Relaxed structures: Ibam SiS2(010) on R-3c Al2O3(0001)

3 cells of SiS2(010) on 5 of Al2O3(0001), with [101] along [10-10]; the film is strained by +4.8% and +0.7% in the plane and −3.5% along its normal. The learned potential PET-MAD placed the film on the substrate, for up to three pairs of terminations. DFT then relaxed up to 6 Å on each side of the interface, with the rest of the substrate held and the rest of the film rigid, and the same atoms of each slab alone.

The interface (80 Al, 120 O, 48 S and 24 Si atoms), relaxed in r2SCAN+rVV10:
272
Lattice="0 8.2256 0 -11.8726 -4.1128 0 0 0 48" pbc="T T F"
Al -7.123 -1.37 6.89
Al -9.498 2.742 6.89
Al -4.748 2.742 6.89
Al 0.001 2.742 6.89
Al -2.374 6.855 6.89
O -11.069 -2.845 7.083
O -8.802 -1.332 7.082
O -4.053 -1.332 7.082
O -10.998 0.062 7.083
O -6.249 0.062 7.083
O -1.5 0.062 7.083
O -8.694 1.268 7.083
O -3.945 1.268 7.083
O -11.176 2.781 7.082
O -6.427 2.781 7.082
O -1.678 2.781 7.082
O -8.623 4.175 7.083
O -3.874 4.175 7.083
O -6.32 5.381 7.083
O -1.571 5.381 7.083
Al -9.498 -2.743 7.966
Al -7.123 1.37 7.966
Al -2.374 1.37 7.966
Al -4.749 5.483 7.966
Al 0 5.483 7.966
Al -9.498 0 8.229
Al -4.749 0 8.229
Al 0 0 8.229
Al -7.123 4.112 8.229
Al -2.374 4.112 8.229
O -8.02 -2.742 9.231
O -10.239 -1.463 9.229
O -5.489 -1.463 9.229
O -7.861 0.089 9.23
O -3.112 0.089 9.23
O -10.395 1.371 9.231
O -5.646 1.371 9.231
O -0.896 1.371 9.231
O -7.864 2.649 9.229
O -3.115 2.649 9.229
O -10.235 4.202 9.23
O -5.486 4.202 9.23
O -0.737 4.202 9.23
O -3.271 5.484 9.231
O -0.74 6.762 9.229
Al -7.123 -1.372 10.104
Al -9.498 2.741 10.104
Al -4.749 2.741 10.104
Al 0 2.741 10.104
Al -2.374 6.854 10.104
Al -9.498 -2.742 10.561
Al -7.124 1.371 10.561
Al -2.375 1.371 10.561
Al -4.749 5.484 10.561
Al 0 5.484 10.561
O -11.145 -2.631 11.407
O -8.578 -1.371 11.407
O -11.145 -0.111 11.407
O -6.396 -0.111 11.407
O -1.647 -0.111 11.407
O -8.771 1.482 11.407
O -4.022 1.482 11.407
O -10.953 2.742 11.407
O -6.203 2.742 11.407
O -1.454 2.742 11.407
O -8.771 4.001 11.407
O -4.022 4.001 11.407
O -6.396 5.595 11.407
O -1.647 5.595 11.407
O -3.829 6.855 11.407
Al -9.498 0 12.245
Al -4.749 0 12.245
Al 0 0 12.245
Al -7.124 4.113 12.245
Al -2.374 4.113 12.245
Al -7.124 -1.371 12.728
Al -9.498 2.742 12.728
Al -4.749 2.742 12.728
Al 0 2.742 12.728
Al -2.374 6.855 12.728
O -10.225 -1.259 13.566
O -5.476 -1.259 13.566
O -8.044 0 13.566
O -3.295 0 13.566
O -10.225 1.26 13.566
O -5.476 1.26 13.566
O -0.727 1.259 13.566
O -7.851 2.853 13.566
O -3.102 2.853 13.566
O -10.418 4.113 13.566
O -5.669 4.113 13.566
O -0.92 4.113 13.566
O -7.851 5.372 13.566
O -3.102 5.372 13.566
O -0.727 6.966 13.566
Al -9.498 -2.742 14.404
Al -7.124 1.371 14.404
Al -2.374 1.371 14.404
Al -4.749 5.484 14.404
Al 0 5.484 14.404
Al -9.498 0 14.886
Al -4.749 0 14.886
Al 0 0 14.886
Al -7.124 4.113 14.886
Al -2.374 4.113 14.886
O -10.953 -2.742 15.724
O -8.771 -1.482 15.724
O -11.145 0.111 15.724
O -6.396 0.111 15.724
O -1.647 0.111 15.724
O -8.578 1.371 15.724
O -3.829 1.371 15.724
O -11.145 2.631 15.724
O -6.396 2.63 15.724
O -1.647 2.631 15.724
O -8.771 4.224 15.724
O -4.022 4.224 15.724
O -6.203 5.484 15.724
O -1.454 5.484 15.724
O -4.022 6.743 15.724
Al -7.124 -1.371 16.562
Al -9.498 2.742 16.562
Al -4.749 2.742 16.562
Al 0 2.742 16.562
Al -2.374 6.855 16.562
Al -9.498 -2.742 17.045
Al -7.124 1.371 17.045
Al -2.374 1.371 17.045
Al -4.749 5.484 17.045
Al 0 5.484 17.045
O -7.851 -2.631 17.883
O -10.418 -1.371 17.883
O -5.669 -1.371 17.883
O -7.851 -0.111 17.883
O -3.102 -0.111 17.883
O -10.225 1.482 17.883
O -5.476 1.482 17.883
O -0.727 1.482 17.883
O -8.044 2.742 17.883
O -3.295 2.742 17.883
O -10.225 4.001 17.883
O -5.476 4.001 17.883
O -0.727 4.001 17.883
O -3.102 5.595 17.883
O -0.92 6.855 17.883
Al -9.509 0.02 18.738
Al -4.728 0 18.736
Al -7.135 4.098 18.736
Al -2.372 4.114 18.732
Al -0.001 8.222 18.722
Al -7.124 -1.37 19.119
Al -9.501 2.744 19.2
Al -4.748 2.749 19.202
Al -0.002 2.733 19.199
Al -2.368 6.85 19.195
O -1.478 0.004 20.046
O -11.137 2.828 20.046
O -11.123 -2.848 20.057
O -8.695 -1.296 20.13
O -4.006 -1.27 20.054
O -10.955 -0.007 20.056
O -6.27 -0.032 20.104
O -8.767 1.272 20.055
O -4.023 1.268 20.062
O -6.395 2.849 20.052
O -1.643 2.828 20.065
O -8.597 4.113 20.053
O -3.846 4.124 20.065
O -6.404 5.448 20.099
O -1.634 5.377 20.054
Al -9.515 -2.777 21.099
Al -11.871 1.365 21.053
Al -7.142 1.392 21.086
Al -2.377 1.366 21.061
Al -4.72 5.493 21.084
Al -11.867 4.096 21.302
Al -7.129 4.109 21.341
Al -2.374 4.113 21.335
Al -9.521 0.009 21.36
Al -4.735 0.009 21.35
Al -7.143 -1.369 21.844
O -10.244 -1.423 22.2
O -5.461 -1.409 22.168
O -7.938 0.106 22.212
O -3.177 0.1 22.239
O -10.377 1.316 22.236
O -5.617 1.326 22.206
O -0.881 1.275 22.189
O -7.823 2.71 22.211
O -3.08 2.705 22.23
O -10.315 4.184 22.237
O -5.543 4.219 22.185
O -0.799 4.206 22.206
O -8.006 5.42 22.208
O -3.222 5.435 22.242
O -0.691 6.801 22.159
Al -9.488 2.73 22.545
Al -0.043 2.715 22.491
Al -4.758 2.755 22.522
Al -2.346 6.869 22.495
S -4.948 -1.55 25.021
S -9.202 -1.134 25.008
S -0.957 2.606 24.995
S -1.355 7.031 25.018
S -9.028 2.587 25.114
S -5.154 2.919 25.098
Si -1.154 0.707 26.027
Si -10.993 -1.359 26.137
Si -9.088 0.663 26.117
Si -7.087 2.759 26.051
Si -5.073 4.854 26.096
Si -3.175 6.888 26.175
S -6.938 4.597 27.132
S -11.214 -3.235 27.163
S -2.955 0.546 27.187
S -7.227 0.934 27.154
S -10.888 0.463 27.265
S -3.281 5.04 27.264
S -8.914 -1.564 29.605
S -5.251 -1.139 29.607
S -4.956 2.549 29.605
S -9.208 2.974 29.607
S -1.293 2.974 29.607
S -0.998 6.662 29.605
Si -7.082 -1.352 30.702
Si -5.104 0.705 30.695
Si -11.04 2.76 30.702
Si -3.125 2.76 30.702
Si -9.062 4.818 30.695
Si -1.147 4.818 30.695
S -10.888 -3.624 31.796
S -6.93 0.489 31.796
S -11.187 0.917 31.789
S -3.272 0.917 31.789
S -2.973 4.602 31.796
S -7.229 5.03 31.789
S -4.956 -1.564 34.186
S -9.208 -1.139 34.188
S -8.914 2.549 34.186
S -0.998 2.549 34.186
S -5.251 2.974 34.188
S -1.293 7.087 34.188
Si -11.04 -1.353 35.283
Si -9.062 0.705 35.276
Si -1.147 0.705 35.276
Si -7.082 2.76 35.283
Si -5.104 4.818 35.276
Si -3.125 6.873 35.283
S -11.187 -3.196 36.37
S -10.888 0.489 36.377
S -2.973 0.489 36.377
S -7.229 0.917 36.37
S -6.93 4.602 36.377
S -3.272 5.03 36.37
S -8.901 -1.582 38.865
S -5.259 -1.131 38.861
S -4.944 2.53 38.865
S -9.217 2.982 38.861
S -1.302 2.982 38.861
S -0.986 6.643 38.865
Si -7.078 -1.359 39.976
Si -5.099 0.699 39.974
Si -11.036 2.754 39.976
Si -3.121 2.754 39.976
Si -9.056 4.811 39.974
Si -1.141 4.811 39.974
S -10.864 -3.655 41.108
S -6.906 0.458 41.108
S -11.201 0.934 41.099
S -3.286 0.934 41.099
S -2.949 4.57 41.108
S -7.244 5.047 41.099

The strained slab of Ibam SiS2(010) alone (48 S and 24 Si atoms), relaxed in r2SCAN+rVV10:
72
Lattice="0 8.2256 0 -11.8726 -4.1128 0 0 0 30.24" pbc="T T F"
S -4.925 -1.603 7.004
S -9.216 -1.131 7.006
S -8.882 2.51 7.004
S -0.967 2.51 7.004
S -5.259 2.982 7.006
S -1.301 7.095 7.007
Si -11.029 -1.368 8.133
Si -9.052 0.69 8.13
Si -1.137 0.691 8.13
Si -7.072 2.745 8.133
Si -5.094 4.803 8.13
Si -3.114 6.858 8.134
S -11.188 -3.197 9.245
S -10.871 0.463 9.244
S -2.956 0.463 9.245
S -7.23 0.915 9.244
S -6.913 4.576 9.244
S -3.272 5.029 9.245
S -8.903 -1.578 11.734
S -5.24 -1.153 11.736
S -4.946 2.535 11.734
S -9.198 2.959 11.736
S -1.283 2.959 11.736
S -0.988 6.647 11.734
Si -7.072 -1.367 12.831
Si -5.094 0.691 12.824
Si -11.029 2.746 12.831
Si -3.114 2.746 12.831
Si -9.051 4.804 12.824
Si -1.136 4.804 12.824
S -10.878 -3.638 13.925
S -6.92 0.475 13.925
S -11.177 0.902 13.918
S -3.261 0.902 13.918
S -2.962 4.587 13.925
S -7.219 5.015 13.918
S -4.946 -1.578 16.315
S -9.198 -1.153 16.316
S -8.903 2.535 16.315
S -0.988 2.535 16.315
S -5.24 2.959 16.316
S -1.283 7.072 16.316
Si -11.029 -1.367 17.412
Si -9.051 0.691 17.404
Si -1.136 0.691 17.404
Si -7.072 2.746 17.412
Si -5.094 4.804 17.404
Si -3.114 6.859 17.412
S -11.177 -3.211 18.499
S -10.878 0.475 18.505
S -2.962 0.475 18.505
S -7.219 0.902 18.499
S -6.92 4.587 18.505
S -3.261 5.015 18.499
S -8.891 -1.597 20.994
S -5.249 -1.145 20.99
S -4.933 2.516 20.994
S -9.207 2.968 20.99
S -1.291 2.968 20.99
S -0.976 6.629 20.994
Si -7.068 -1.374 22.105
Si -5.089 0.684 22.102
Si -11.026 2.739 22.105
Si -3.111 2.739 22.105
Si -9.046 4.797 22.102
Si -1.131 4.797 22.102
S -10.853 -3.67 23.236
S -6.896 0.443 23.236
S -11.191 0.919 23.227
S -3.276 0.919 23.227
S -2.938 4.556 23.236
S -7.234 5.032 23.227
